Relaxed point defects in Pt2ScIn (P63/mmc)

Each is one defect in a periodic cell, named by the atoms that it adds and removes. Nearby atoms may have rearranged, and its site needn't be the most stable one. Unless it was free, the lattice is the bulk crystal's, which may come from another functional.

One interstitial He atom (HeIn16Pt32Sc16), relaxed in r2SCAN with the lattice free:
65
Lattice="4.485 7.7682 -0.0001 4.485 -7.7682 0.0001 -0.0001 0.0002 -17.2022" pbc="T T T"
Pt 4.477 -2.565 -16.437
Pt 2.232 1.318 -16.442
Pt 6.722 1.318 -16.442
Pt 4.477 5.205 -16.442
He 4.477 -7.744 -15.073
Sc 4.477 -5.139 -15.073
Sc 2.248 -1.278 -15.073
Sc 6.707 -1.279 -15.073
Sc 4.477 2.614 -15.073
Pt 4.477 -2.566 -13.708
Pt 2.233 1.317 -13.703
Pt 6.722 1.318 -13.703
Pt 4.477 5.206 -13.703
In 2.231 -3.862 -12.937
In 6.724 -3.862 -12.938
In 4.478 0.028 -12.939
In 4.477 -7.744 -12.644
Pt 4.477 -5.135 -12.14
Pt 2.253 -1.28 -12.14
Pt 6.702 -1.28 -12.14
Pt 4.477 2.613 -12.115
Sc 4.477 -2.566 -10.768
Sc 2.27 1.338 -10.756
Sc 6.685 1.338 -10.756
Sc 4.477 5.162 -10.756
Pt 4.477 -5.156 -9.411
Pt 2.235 -1.272 -9.411
Pt 6.72 -1.272 -9.411
Pt 4.477 2.612 -9.389
In 4.477 -7.745 -8.636
In 2.24 -3.858 -8.608
In 6.715 -3.858 -8.608
In 4.477 0.018 -8.608
Pt 4.477 -2.566 -7.834
Pt 2.233 1.317 -7.832
Pt 6.722 1.317 -7.832
Pt 4.477 5.204 -7.832
Sc 4.477 -5.163 -6.472
Sc 2.229 -1.269 -6.472
Sc 6.726 -1.269 -6.472
Sc 4.477 2.612 -6.472
Pt 4.477 -2.566 -5.109
Pt 2.233 1.316 -5.112
Pt 6.722 1.316 -5.111
Pt 4.478 5.204 -5.111
In 4.477 -7.746 -4.307
In 2.24 -3.859 -4.335
In 6.715 -3.859 -4.335
In 4.477 0.018 -4.335
Pt 4.477 2.612 -3.554
Pt 4.477 -5.156 -3.532
Pt 2.235 -1.272 -3.533
Pt 6.719 -1.272 -3.533
Sc 4.477 -2.566 -2.175
Sc 2.27 1.338 -2.187
Sc 6.685 1.338 -2.187
Sc 4.477 5.162 -2.187
Pt 4.478 -5.135 -0.803
Pt 2.253 -1.28 -0.803
Pt 6.702 -1.28 -0.803
Pt 4.477 2.614 -0.829
In 4.477 -7.745 -0.299
In 2.231 -3.862 -0.006
In 6.724 -3.862 -0.005
In 4.477 0.029 -0.005
